Relaxed structures from a DFT study of these cases:
- an O vacancy near the interface of amorphous Al2O3 on amorphous SiO2
- an O vacancy with added 2 H near the interface of amorphous Al2O3 on amorphous SiO2

They can include metastable forms and reference structures, such as a clean host or a free molecule. Learned potentials proposed many of the starting structures, and made any amorphous part.

A periodic cell (Al52HO148Si35, net moment 1 μB), relaxed in r2SCAN:
236
Lattice="11 0 0 0 11 0 0 0 24.3453" pbc="T T T"
Al 2.383 8.41 0.034
Al 5.345 1.002 0.128
Al 2.495 2.916 0.134
O 2.87 6.345 0.189
Si 7.121 7.424 0.238
O 4.189 8.701 0.347
O 1.044 1.956 0.359
Si 8.894 5.16 0.403
O 4.071 2.169 0.503
Al 5.993 4.824 0.575
O 2.384 10.295 0.586
Al 0.881 0.216 0.743
Al 10.513 2.812 0.834
O 7.644 4.354 1.129
O 9.436 1.54 1.164
O 6.061 6.551 1.168
Al 9.842 7.768 1.224
O 8.084 8.317 1.24
O 9.538 6.044 1.641
Al 3.835 10.005 1.605
O 5.132 0.193 1.732
O 1.853 7.998 1.683
O 2.63 3.714 1.759
Al 2.376 6.316 1.925
O 5.429 4.12 2.069
Al 4.164 2.96 2.175
O 10.911 3.545 2.391
O 0.616 10.862 2.489
Al 8.501 1.275 2.554
O 10.503 8.539 2.595
Al 7.402 9.101 2.825
O 7.49 10.843 2.773
O 1.179 5.54 2.946
Al 5.425 6.782 2.907
O 5.788 8.473 2.941
Al 1.25 9.188 2.866
Al 7.125 4.117 2.991
Al 10.312 5.15 2.986
O 7.079 2.279 3.089
Al 1.508 3.687 3.191
O 3.68 6.438 3.173
O 3.061 9.866 3.172
Al 5.921 0.869 3.254
O 4.415 2 3.623
O 8.753 4.386 3.683
Al 0.315 0.875 3.901
O 1.652 1.997 3.883
O 6.362 5.622 3.919
O 9.597 1.367 3.952
O 8.372 8.394 4.087
O 10.156 6.274 4.319
Al 10.185 8.002 4.327
O 2.759 4.069 4.427
O 0.973 8.542 4.501
Al 3.865 10.27 4.678
O 5.545 10.833 4.67
Al 3.025 5.755 4.772
Al 3.157 2.337 4.98
Al 9.124 5.198 5.342
Al 9.412 2.386 5.392
O 10.874 3.339 5.393
O 0.238 10.898 5.432
O 2.996 0.531 5.581
O 3.564 8.782 5.599
O 4.403 5.701 5.809
Al 6.215 5.946 5.755
Al 7.873 8.221 5.803
O 7.994 6.396 6
Al 1.873 8.32 5.951
O 8.375 3.653 6.055
O 1.991 6.581 6.122
O 7.958 10.047 6.109
Al 6.484 0.033 6.225
O 6.092 7.731 6.176
O 9.833 8.363 6.177
Al 9.684 10.431 6.414
Al 1.594 0.151 6.56
O 6.55 1.674 6.6
O 9.501 1.242 6.721
O 3.533 2.954 6.679
O 10.294 5.493 6.723
Al 4.703 8.516 6.907
Al 10.992 3.944 7.01
O 6.102 4.6 7.019
Al 7.111 3.171 7.148
Al 4.34 4.548 7.26
O 1.689 9.516 7.303
O 5.567 10.001 7.255
Al 9.817 6.921 7.62
O 1.266 1.448 7.689
O 1.562 4.235 7.671
Al 1.855 5.948 7.852
Al 2.523 2.8 8.242
O 10.072 10.499 8.175
Al 10.505 1.333 8.319
O 3.564 5.888 8.329
O 10.136 3.125 8.36
O 0.469 6.969 8.461
O 8.735 8.127 8.502
O 3.947 8.769 8.53
O 8.709 5.705 8.745
O 7.366 3.296 8.95
O 4.255 3.622 8.971
Al 2.345 9.376 9.027
Al 5.658 9.626 9.001
Al 8.875 9.719 9.217
Al 8.983 4.056 9.332
H 0.353 9.581 9.263
O 7.278 10.411 9.306
Al 7.715 7 9.393
O 6.197 7.932 9.622
O 5.023 0.142 9.719
Al 5.837 3.655 9.825
O 1.929 2.718 9.93
O 2.418 10.854 9.992
Al 3.73 5.338 10.125
O 1.769 5.441 10.144
O 10.821 1.039 10.162
Al 0.693 6.869 10.244
O 1.934 8.161 10.343
O 5.636 5.299 10.377
Al 6.642 0.665 10.506
Al 1.572 1.238 10.818
O 9.476 9.884 10.823
O 8.275 1.248 10.899
O 9.782 4.162 10.88
O 5.905 2.419 11.104
O 7.785 6.767 11.129
Al 4.007 10.824 11.116
Si 9.628 0.433 11.187
O 4.02 6.843 11.163
Al 5.867 6.977 11.233
O 10.331 7.267 11.175
Al 1.524 3.956 11.262
O 3.325 4.144 11.682
Si 2.956 7.968 11.657
O 3.71 9.316 11.896
O 5.81 10.922 11.938
O 3.076 0.978 12.08
Si 9.063 7.09 12.136
O 0.935 2.373 12.186
O 7.589 3.994 12.223
Si 9.172 4.3 12.377
Si 6.434 2.973 12.597
O 0.908 4.977 12.574
O 10.167 0.633 12.698
O 2.022 7.388 12.822
O 6.033 7.772 12.798
O 9.26 5.763 13.035
O 8.602 8.264 13.142
Si 10.775 2.014 13.304
O 5.311 3.876 13.335
Si 3.703 4.022 13.281
O 9.728 3.209 13.4
Si 6.101 0.251 13.497
O 6.862 1.7 13.503
Si 1.639 5.982 13.573
Si 3.243 1.101 13.712
Si 7.107 8.425 13.8
O 3.115 2.687 14.012
O 3.062 5.297 14.053
O 6.913 10.029 14.121
O 4.662 0.501 14.19
O 2.136 0.206 14.461
O 0.154 1.746 14.842
O 0.662 6.387 14.772
O 7.068 7.735 15.263
Si 1.055 0.64 15.59
O 0.224 10.387 16.132
Si 10.968 6.527 16.203
O 9.785 5.444 16.449
O 10.329 8.003 16.422
O 1.82 1.318 16.816
Si 6.864 7.85 16.854
O 5.391 7.29 17.228
Si 10.673 9.351 17.243
O 1.125 6.301 17.299
O 7.071 9.428 17.311
O 8.147 1.197 17.607
O 7.792 6.742 17.586
O 1.705 3.757 17.66
Si 8.834 5.531 17.769
O 3.199 8.332 17.906
O 8.187 4.026 17.969
O 9.432 9.982 18.04
Si 1.863 2.232 18.124
Si 7.952 10.597 18.076
Si 1.855 5.247 18.257
O 3.412 5.697 18.273
Si 4.212 7.12 18.284
O 0.708 9.002 18.419
Si 8.003 2.528 18.596
O 3.293 2.013 18.855
O 9.752 6.068 19
Si 2.197 9 18.976
O 0.739 1.731 19.205
O 6.515 2.295 19.233
O 2.622 10.514 19.244
O 7.282 10.775 19.556
O 1.115 5.222 19.71
O 4.713 7.278 19.836
Si 3.324 0.787 19.917
O 9.047 2.428 19.859
O 4.827 0.407 20.228
Si 6.329 0.958 20.154
Si 10.675 5.729 20.287
O 2.323 8.114 20.33
Si 0.791 1.394 20.808
Si 3.654 7.527 21.048
O 9.725 4.698 21.084
O 2.376 1.216 21.187
Si 9.578 3.128 21.237
O 10.955 0.102 21.273
O 0 6.825 21.395
O 0.073 2.603 21.599
O 6.625 1.347 21.664
O 3.363 6.2 21.91
O 4.29 8.637 22.037
O 9.912 8.966 22.123
O 8.565 2.831 22.457
Si 10.099 10.507 22.532
Si 0.014 7.873 22.608
O 8.665 0.216 22.73
Si 7.711 1.508 22.831
O 1.523 8.369 22.908
O 2.484 4.072 23.237
Si 3.421 5.37 23.292
Si 5.046 9.154 23.335
O 5.115 10.726 23.361
O 6.462 8.372 23.494
O 4.954 4.916 23.591
O 8.001 6.241 23.87
O 10.836 10.516 23.952
O 10.499 7.365 24.056
O 6.877 1.728 24.194
O 10.009 4.184 24.213

A periodic cell (Al52HO148Si35, net moment 1 μB), relaxed in r2SCAN:
236
Lattice="11 0 0 0 11 0 0 0 24.3453" pbc="T T T"
Al 5.343 0.994 0.141
Al 2.404 8.326 0.053
Al 2.511 2.918 0.164
O 2.873 6.319 0.193
Si 7.138 7.409 0.263
O 1.074 1.934 0.356
Si 8.904 5.125 0.416
O 4.206 8.665 0.358
O 4.085 2.176 0.547
Al 5.997 4.813 0.595
O 2.377 10.235 0.599
Al 0.898 0.192 0.723
Al 10.54 2.792 0.806
O 9.45 1.525 1.117
O 7.65 4.33 1.154
O 6.073 6.537 1.186
Al 9.871 7.702 1.22
O 8.121 8.272 1.276
Al 3.839 9.982 1.596
O 5.136 0.162 1.734
O 9.561 5.983 1.667
O 1.884 7.938 1.713
O 2.623 3.74 1.787
Al 2.4 6.246 1.948
O 5.434 4.128 2.105
Al 4.155 2.979 2.221
O 10.95 3.531 2.354
Al 8.494 1.244 2.486
O 0.631 10.852 2.479
O 10.54 8.522 2.558
Al 7.45 9.083 2.843
Al 1.289 9.18 2.848
O 7.497 10.822 2.754
Al 5.464 6.752 2.937
Al 7.125 4.085 3.002
Al 10.351 5.098 3.027
O 1.195 5.532 3.031
O 5.857 8.432 2.996
O 7.084 2.25 3.073
Al 5.92 0.845 3.245
O 3.719 6.398 3.178
O 3.077 9.846 3.172
Al 1.498 3.675 3.264
O 4.418 1.969 3.634
O 8.803 4.215 3.719
Al 0.312 0.87 3.873
O 9.597 1.389 3.893
O 1.641 1.99 3.938
O 6.451 5.607 3.949
O 8.449 8.493 4.165
O 10.058 6.311 4.263
Al 10.22 8.027 4.27
O 2.825 4.037 4.425
O 0.962 8.592 4.516
Al 3.851 10.276 4.686
O 5.538 10.837 4.681
Al 3.04 5.734 4.774
Al 3.181 2.32 5.011
Al 9.35 2.753 5.03
O 10.883 3.639 5.166
Al 9.13 5.318 5.391
O 0.167 10.951 5.437
O 2.97 0.514 5.606
O 3.545 8.802 5.625
O 4.425 5.705 5.811
Al 6.235 5.96 5.788
Al 7.824 8.3 5.836
O 8.327 3.831 6.039
Al 1.88 8.301 5.963
O 8.014 6.504 6.075
O 1.976 6.56 6.095
O 6.073 7.772 6.118
O 7.998 10.146 6.102
Al 6.449 0.084 6.229
O 9.967 8.164 6.249
Al 9.526 0.037 6.258
O 9.58 1.725 6.542
Al 1.545 0.153 6.577
O 6.602 1.712 6.626
O 3.568 2.953 6.697
H 10.436 8.879 6.713
O 10.295 5.5 6.752
Al 10.983 3.925 6.916
Al 4.701 8.521 6.913
O 6.112 4.647 7.082
Al 7.154 3.224 7.165
O 5.591 10.002 7.25
Al 4.346 4.571 7.277
O 1.594 9.504 7.346
O 1.553 4.231 7.612
O 1.253 1.508 7.656
Al 9.774 6.831 7.728
Al 1.819 5.947 7.84
O 9.939 10.755 7.988
Al 2.533 2.827 8.241
Al 10.537 1.484 8.336
O 3.53 5.899 8.33
O 10.177 3.243 8.399
O 0.435 6.958 8.495
O 8.742 8.191 8.47
O 3.963 8.801 8.536
O 8.695 5.767 8.812
O 7.393 3.341 8.973
O 4.25 3.653 8.988
Al 2.38 9.398 9.018
Al 5.657 9.663 9.006
Al 8.881 9.835 9.086
O 7.269 10.465 9.282
Al 8.994 4.11 9.376
Al 7.723 7.105 9.437
O 5.009 0.175 9.716
O 6.192 7.991 9.66
Al 5.842 3.695 9.829
O 1.92 2.745 9.925
O 2.384 10.868 9.98
O 10.826 1.095 10.133
Al 3.709 5.355 10.131
O 1.751 5.457 10.163
Al 0.676 6.884 10.268
O 1.877 8.225 10.325
O 5.609 5.327 10.41
Al 6.635 0.701 10.505
O 9.551 9.914 10.673
Al 1.572 1.264 10.814
O 8.277 1.248 10.905
O 9.787 4.194 10.921
Si 9.643 0.44 11.139
O 5.912 2.447 11.103
O 3.986 6.89 11.137
Al 4 10.847 11.115
O 7.766 6.79 11.157
Al 5.839 7.001 11.247
O 10.313 7.275 11.204
Al 1.503 3.974 11.271
Si 2.915 8.006 11.637
O 3.306 4.165 11.69
O 3.67 9.348 11.901
O 5.801 10.941 11.934
O 3.075 1.013 12.067
O 0.923 2.38 12.187
O 7.584 4.016 12.247
Si 9.046 7.102 12.165
Si 9.167 4.315 12.415
Si 6.425 2.993 12.604
O 0.889 4.975 12.6
O 10.179 0.612 12.657
O 1.98 7.397 12.787
O 6.005 7.789 12.815
O 9.242 5.78 13.075
O 8.582 8.296 13.147
Si 10.759 1.996 13.295
O 5.294 3.885 13.342
Si 3.687 4.043 13.286
O 9.715 3.194 13.412
Si 6.087 0.271 13.495
O 6.855 1.715 13.502
Si 1.626 5.999 13.572
Si 3.229 1.126 13.703
Si 7.085 8.442 13.81
O 3.089 2.709 14.015
O 3.056 5.328 14.051
O 6.885 10.045 14.131
O 4.649 0.531 14.183
O 2.127 0.211 14.437
O 0.118 1.702 14.834
O 0.659 6.418 14.776
O 7.064 7.742 15.268
Si 1.05 0.62 15.579
O 0.252 10.354 16.14
Si 10.966 6.523 16.211
O 9.789 5.43 16.449
O 10.315 7.99 16.448
O 1.818 1.315 16.794
Si 6.868 7.84 16.861
O 5.396 7.278 17.232
O 1.127 6.289 17.298
Si 10.679 9.338 17.26
O 7.08 9.415 17.324
O 8.135 1.188 17.606
O 1.694 3.742 17.648
O 7.797 6.73 17.584
Si 8.835 5.514 17.767
O 3.191 8.295 17.909
O 8.179 4.013 17.963
O 9.442 9.992 18.045
Si 1.856 2.217 18.11
Si 7.955 10.59 18.083
Si 1.858 5.228 18.249
O 3.419 5.667 18.261
Si 4.214 7.092 18.282
O 0.705 8.976 18.441
Si 7.998 2.518 18.596
O 3.286 2.004 18.844
O 9.753 6.038 19.004
Si 2.203 8.982 18.979
O 0.731 1.71 19.187
O 6.515 2.287 19.246
O 2.635 10.502 19.2
O 7.287 10.768 19.563
O 1.127 5.203 19.706
O 4.716 7.246 19.833
Si 3.322 0.77 19.896
O 9.049 2.418 19.852
O 4.824 0.394 20.216
Si 6.327 0.945 20.159
Si 10.686 5.704 20.286
O 2.347 8.125 20.349
Si 0.781 1.354 20.787
O 9.749 4.671 21.095
Si 3.673 7.511 21.054
O 10.943 0.054 21.231
O 2.365 1.176 21.166
Si 9.58 3.102 21.237
O 0.017 6.807 21.383
O 0.066 2.551 21.598
O 6.609 1.32 21.677
O 3.371 6.183 21.913
O 4.339 8.6 22.045
O 9.918 8.927 22.143
O 8.556 2.806 22.447
Si 10.102 10.479 22.511
Si 0.029 7.836 22.612
O 8.666 0.188 22.706
Si 7.713 1.478 22.83
O 1.535 8.331 22.928
O 2.502 4.049 23.244
Si 3.435 5.349 23.293
Si 5.062 9.139 23.353
O 5.087 10.714 23.38
O 6.494 8.386 23.535
O 4.967 4.904 23.604
O 8.011 6.218 23.896
O 10.853 10.52 23.921
O 10.515 7.297 24.051
O 6.889 1.69 24.203
O 10.006 4.156 24.193

A periodic cell (Al52HO148Si35, charge -1), relaxed in r2SCAN:
236
Lattice="11 0 0 0 11 0 0 0 24.3453" pbc="T T T"
Al 5.344 0.978 0.141
Al 2.506 2.892 0.11
Al 2.386 8.436 0.051
O 2.849 6.34 0.169
Si 7.16 7.431 0.243
O 4.202 8.683 0.347
O 1.048 1.937 0.351
Si 8.904 5.154 0.4
O 4.08 2.155 0.502
Al 5.99 4.827 0.567
O 2.423 10.297 0.598
Al 0.91 0.197 0.77
Al 10.516 2.799 0.828
O 7.642 4.349 1.1
O 9.426 1.535 1.154
O 6.091 6.551 1.153
Al 9.875 7.758 1.273
O 8.119 8.319 1.252
O 9.548 6.031 1.637
Al 3.859 9.96 1.648
O 5.144 0.159 1.73
O 2.626 3.713 1.705
O 1.876 8.016 1.704
Al 2.375 6.321 1.906
O 5.425 4.125 2.055
Al 4.152 2.974 2.182
O 10.909 3.535 2.379
O 0.629 10.84 2.506
Al 8.492 1.284 2.553
O 10.546 8.503 2.653
Al 7.417 9.1 2.841
O 7.496 10.842 2.78
O 1.181 5.527 2.907
Al 5.438 6.78 2.89
O 5.796 8.475 2.908
Al 7.118 4.113 2.987
Al 10.317 5.14 2.989
Al 1.273 9.167 2.958
O 7.061 2.277 3.066
Al 1.521 3.681 3.144
O 3.698 6.431 3.12
O 3.076 9.84 3.21
Al 5.911 0.855 3.256
O 4.419 1.972 3.596
O 8.749 4.384 3.653
Al 0.3 0.889 3.893
O 9.588 1.398 3.94
O 1.645 2.003 3.851
O 6.361 5.621 3.904
O 8.382 8.383 4.092
O 2.85 4.037 4.301
O 10.153 6.258 4.317
Al 10.219 7.986 4.394
O 0.985 8.582 4.619
Al 3.034 5.725 4.708
Al 3.847 10.256 4.734
O 5.534 10.813 4.67
Al 3.162 2.338 4.953
Al 9.095 5.185 5.325
Al 9.421 2.379 5.415
O 10.89 3.312 5.43
O 0.202 10.959 5.431
O 2.985 0.565 5.567
O 3.558 8.792 5.683
O 4.394 5.7 5.782
Al 6.196 5.949 5.754
Al 7.873 8.218 5.808
O 1.891 6.441 5.88
O 8.335 3.633 6.008
O 7.969 6.388 5.975
Al 1.89 8.25 6.125
O 7.967 10.052 6.087
Al 6.493 0.033 6.213
O 6.086 7.731 6.201
O 9.803 8.335 6.207
Al 9.682 10.441 6.444
Al 1.563 0.245 6.546
O 6.508 1.678 6.57
O 3.483 2.992 6.646
O 9.451 1.248 6.747
O 10.217 5.457 6.711
Al 0.008 3.966 7.037
O 6.09 4.593 7.005
Al 4.716 8.525 6.968
Al 7.092 3.161 7.135
Al 4.329 4.543 7.242
O 1.641 9.697 7.34
O 5.613 10.006 7.269
Al 9.749 6.863 7.641
O 1.226 1.546 7.673
O 1.557 4.329 7.71
Al 1.893 6.093 7.712
H 2.336 7.71 7.691
Al 2.493 2.867 8.243
O 10.084 10.5 8.19
Al 10.482 1.339 8.327
O 3.588 5.839 8.319
O 10.11 3.137 8.369
O 0.336 6.83 8.495
O 8.721 8.117 8.53
O 4.048 8.848 8.622
O 8.618 5.685 8.74
O 7.333 3.266 8.949
O 4.245 3.571 8.957
Al 2.387 9.358 8.952
Al 5.698 9.663 9.024
Al 8.913 9.713 9.229
Al 8.943 4.05 9.334
O 7.314 10.424 9.342
Al 7.703 7.006 9.431
O 5.05 0.189 9.73
O 6.212 7.95 9.67
Al 5.803 3.635 9.832
O 1.917 2.733 9.941
O 2.397 10.836 9.968
Al 3.702 5.351 10.111
O 10.809 1.047 10.172
Al 0.665 6.833 10.224
O 1.792 5.454 10.254
O 1.863 8.194 10.288
O 5.606 5.283 10.395
Al 6.655 0.675 10.537
Al 1.565 1.231 10.789
O 9.504 9.872 10.841
O 9.725 4.17 10.89
O 8.283 1.245 10.958
O 5.91 2.423 11.139
O 3.996 6.871 11.123
Al 3.98 10.816 11.075
Si 9.638 0.419 11.206
O 7.774 6.735 11.162
Al 5.84 6.973 11.238
O 10.329 7.24 11.208
Al 1.546 3.949 11.296
Si 2.902 7.979 11.596
O 3.342 4.118 11.713
O 3.659 9.32 11.88
O 5.812 10.894 11.946
O 3.082 0.979 12.063
O 0.941 2.351 12.192
Si 9.058 7.067 12.156
O 7.568 4.002 12.299
Si 9.154 4.293 12.399
Si 6.422 2.963 12.635
O 0.901 4.91 12.646
O 10.186 0.609 12.72
O 1.994 7.361 12.771
O 6.009 7.752 12.816
O 9.263 5.75 13.072
O 8.586 8.249 13.156
Si 10.781 2.004 13.305
Si 3.698 4.01 13.308
O 9.721 3.185 13.402
O 5.302 3.85 13.399
Si 6.084 0.229 13.5
O 6.847 1.677 13.53
Si 1.642 5.973 13.569
Si 3.234 1.091 13.693
Si 7.09 8.407 13.804
O 3.097 2.67 14.03
O 3.069 5.301 14.069
O 6.888 10.007 14.145
O 4.643 0.482 14.191
O 2.122 0.193 14.443
O 0.69 6.416 14.784
O 0.155 1.752 14.854
O 7.066 7.714 15.272
Si 1.06 0.639 15.58
O 0.229 10.392 16.142
Si 10.987 6.531 16.208
O 10.341 8.002 16.441
O 9.804 5.446 16.464
O 1.841 1.31 16.805
Si 6.871 7.836 16.859
O 5.402 7.269 17.241
O 1.132 6.297 17.317
O 7.078 9.415 17.317
Si 10.684 9.355 17.25
O 8.156 1.191 17.608
O 7.805 6.738 17.6
O 1.688 3.744 17.675
Si 8.854 5.532 17.782
O 3.197 8.3 17.9
O 8.21 4.023 17.98
O 9.438 9.978 18.048
Si 1.866 2.215 18.118
Si 7.957 10.589 18.075
Si 1.854 5.234 18.27
O 3.417 5.67 18.282
Si 4.215 7.095 18.288
O 0.719 9.014 18.429
Si 8.021 2.523 18.599
O 3.296 2.014 18.858
O 9.762 6.071 19.023
Si 2.214 8.993 18.971
O 0.746 1.689 19.194
O 6.532 2.295 19.236
O 2.671 10.502 19.213
O 7.285 10.769 19.553
O 1.12 5.215 19.726
O 4.714 7.263 19.837
Si 3.337 0.779 19.91
O 9.063 2.414 19.862
O 4.84 0.42 20.236
Si 6.346 0.958 20.159
Si 10.682 5.721 20.312
O 2.336 8.123 20.334
Si 0.796 1.373 20.802
O 9.722 4.683 21.09
Si 3.661 7.521 21.055
O 2.379 1.182 21.178
Si 9.595 3.111 21.242
O 10.943 0.1 21.282
O 0.015 6.798 21.436
O 0.102 2.604 21.576
O 6.657 1.339 21.664
O 3.352 6.189 21.896
O 4.324 8.614 22.039
O 9.936 8.95 22.136
O 8.601 2.789 22.468
Si 0.043 7.868 22.637
Si 10.112 10.491 22.554
O 8.667 0.177 22.757
Si 7.727 1.48 22.85
O 1.553 8.379 22.905
O 2.5 4.048 23.209
Si 3.414 5.363 23.285
Si 5.063 9.144 23.345
O 5.124 10.717 23.349
O 6.491 8.384 23.507
O 4.953 4.929 23.581
O 8.043 6.257 23.861
O 10.868 10.51 23.961
O 10.551 7.39 24.099
O 6.876 1.706 24.196
O 10.017 4.177 24.204

A periodic cell (Al52HO148Si35, charge -1), relaxed in r2SCAN:
236
Lattice="11 0 0 0 11 0 0 0 24.3453" pbc="T T T"
Al 2.356 8.438 0.049
Al 5.315 0.985 0.122
Al 2.452 2.899 0.124
O 2.841 6.325 0.192
Si 7.103 7.412 0.258
O 4.167 8.683 0.336
O 1.002 1.935 0.353
Si 8.872 5.147 0.401
O 4.015 2.126 0.475
Al 5.956 4.8 0.558
O 2.391 10.289 0.604
Al 0.88 0.197 0.766
Al 10.472 2.791 0.84
O 7.615 4.341 1.104
O 6.024 6.526 1.149
O 9.386 1.525 1.169
Al 9.818 7.751 1.258
O 8.062 8.292 1.272
O 9.523 6.022 1.635
Al 3.849 9.959 1.644
O 5.115 0.187 1.73
O 1.818 7.996 1.687
O 2.591 3.675 1.751
Al 2.338 6.31 1.922
O 5.4 4.035 2.01
Al 4.119 2.909 2.158
O 10.876 3.527 2.386
O 0.59 10.832 2.502
Al 8.485 1.259 2.585
O 10.463 8.516 2.636
O 5.736 8.498 2.845
O 7.472 10.828 2.795
O 1.149 5.519 2.929
Al 5.383 6.799 2.891
Al 7.379 9.084 2.881
Al 1.204 9.155 2.905
Al 7.094 4.096 2.969
Al 10.277 5.131 2.994
O 7.057 2.261 3.096
Al 1.469 3.661 3.187
O 3.641 6.44 3.164
O 3.032 9.85 3.19
Al 5.9 0.856 3.26
O 4.378 1.972 3.619
O 8.722 4.368 3.667
O 6.285 5.569 3.822
Al 0.303 0.836 3.927
O 1.624 1.968 3.869
O 9.599 1.363 3.966
O 8.323 8.388 4.162
O 10.138 6.26 4.315
O 2.712 4.047 4.412
Al 10.111 7.988 4.393
O 0.915 8.54 4.547
Al 3.822 10.29 4.697
O 5.514 10.828 4.678
Al 2.988 5.732 4.759
Al 3.121 2.329 4.983
Al 9.096 5.199 5.348
Al 9.44 2.39 5.408
O 10.892 3.361 5.394
O 0.223 10.89 5.475
O 2.95 0.539 5.601
O 3.489 8.839 5.639
Al 6.154 5.902 5.657
O 4.364 5.595 5.774
O 7.882 6.323 5.845
O 5.917 7.705 5.854
Al 7.771 8.155 5.936
Al 1.825 8.329 5.998
O 8.398 3.639 6.06
O 2.007 6.586 6.111
O 7.984 10.067 6.088
Al 6.511 0.027 6.208
O 9.81 8.31 6.27
Al 9.666 10.454 6.493
Al 1.567 0.151 6.614
O 6.548 1.663 6.612
O 3.522 2.932 6.672
O 10.284 5.537 6.72
O 9.509 1.274 6.75
Al 4.722 8.506 6.847
Al 10.993 3.995 7.01
O 6.105 4.569 6.968
Al 7.127 3.165 7.144
Al 4.366 4.499 7.246
O 5.644 9.945 7.234
O 1.655 9.519 7.381
H 7.435 7.861 7.627
O 1.274 1.476 7.715
O 1.578 4.247 7.668
Al 9.92 6.977 7.688
Al 1.935 5.944 7.832
Al 2.533 2.808 8.241
O 10.154 10.564 8.224
Al 10.517 1.382 8.35
O 3.626 5.862 8.32
O 10.152 3.177 8.37
O 0.598 6.958 8.449
O 4.001 8.741 8.488
O 8.699 5.755 8.672
O 7.385 3.313 8.945
O 9.257 8.116 8.938
O 4.289 3.586 8.954
Al 2.455 9.386 9.015
Al 5.776 9.599 8.978
Al 7.783 7.175 9.246
Al 8.98 4.14 9.307
O 7.412 10.373 9.336
Al 9.076 9.759 9.354
O 5.115 0.113 9.69
O 6.223 7.995 9.709
Al 5.857 3.645 9.826
O 1.968 2.752 9.94
O 2.466 10.88 9.956
Al 3.774 5.364 10.132
O 10.86 1.119 10.213
O 1.829 5.472 10.177
Al 0.737 6.902 10.236
O 1.948 8.233 10.336
O 5.646 5.279 10.402
Al 6.72 0.639 10.499
Al 1.62 1.266 10.814
O 8.312 1.287 10.934
O 9.773 4.216 10.87
O 7.86 6.794 11.042
O 9.602 9.97 10.973
O 5.928 2.406 11.11
O 4.061 6.883 11.128
Al 4.069 10.839 11.082
Al 5.95 6.964 11.206
Si 9.686 0.525 11.267
Al 1.579 3.989 11.274
O 10.466 7.26 11.299
Si 2.999 7.997 11.637
O 3.373 4.157 11.699
O 3.74 9.351 11.888
O 5.853 10.919 11.928
O 3.123 0.991 12.055
Si 9.094 7.112 12.098
O 1.004 2.415 12.21
O 7.612 3.974 12.243
Si 9.18 4.344 12.372
Si 6.458 2.954 12.599
O 0.955 4.989 12.598
O 10.195 0.746 12.784
O 2.098 7.405 12.825
O 6.068 7.71 12.806
O 9.225 5.799 13.04
O 8.618 8.283 13.118
Si 10.845 2.119 13.343
Si 3.745 4.029 13.293
O 9.795 3.307 13.422
O 5.348 3.858 13.36
Si 6.119 0.233 13.491
O 6.879 1.681 13.518
Si 1.694 6.005 13.57
Si 3.269 1.107 13.688
Si 7.133 8.399 13.786
O 3.153 2.686 14.017
O 3.107 5.303 14.071
O 6.905 10 14.127
O 4.673 0.481 14.175
O 2.139 0.229 14.434
O 0.721 6.414 14.779
O 0.234 1.858 14.886
O 7.102 7.721 15.264
Si 1.088 0.683 15.581
O 0.218 10.446 16.111
Si 10.998 6.548 16.191
O 9.806 5.472 16.442
O 10.368 8.03 16.4
O 1.884 1.3 16.826
Si 6.881 7.845 16.847
O 5.411 7.278 17.235
Si 10.694 9.386 17.212
O 1.127 6.307 17.316
O 7.078 9.427 17.303
O 8.159 1.202 17.589
O 7.812 6.751 17.598
O 1.691 3.748 17.672
Si 8.86 5.542 17.764
O 3.21 8.315 17.895
O 8.217 4.031 17.959
O 9.442 9.988 18.018
Si 1.877 2.223 18.128
Si 7.962 10.6 18.056
Si 1.855 5.242 18.262
O 3.418 5.679 18.261
Si 4.22 7.102 18.279
O 0.733 9.046 18.387
Si 8.022 2.532 18.581
O 3.3 2.032 18.883
O 9.771 6.071 19.005
Si 2.216 9.004 18.958
O 0.75 1.696 19.196
O 6.532 2.302 19.215
O 2.67 10.51 19.224
O 7.294 10.78 19.536
O 1.125 5.222 19.722
O 9.061 2.421 19.847
O 4.7 7.255 19.838
Si 3.339 0.785 19.921
Si 6.347 0.964 20.138
O 4.845 0.417 20.222
Si 10.681 5.724 20.3
O 2.317 8.12 20.315
Si 0.793 1.378 20.805
Si 3.638 7.517 21.049
O 9.719 4.687 21.077
O 2.375 1.183 21.189
Si 9.588 3.115 21.231
O 10.934 0.107 21.283
O 10.996 6.807 21.422
O 6.647 1.346 21.645
O 0.094 2.609 21.573
O 3.324 6.195 21.907
O 4.295 8.62 22.027
O 9.913 8.96 22.119
O 8.586 2.798 22.452
Si 10.091 10.497 22.547
Si 0.008 7.87 22.628
O 8.651 0.192 22.754
Si 7.707 1.494 22.837
O 1.521 8.368 22.907
O 2.452 4.059 23.229
Si 3.388 5.359 23.291
Si 5.036 9.137 23.337
O 5.112 10.71 23.346
O 6.455 8.365 23.507
O 4.925 4.906 23.564
O 7.997 6.246 23.872
O 10.842 10.504 23.958
O 10.495 7.39 24.081
O 6.839 1.729 24.173
O 9.983 4.166 24.208
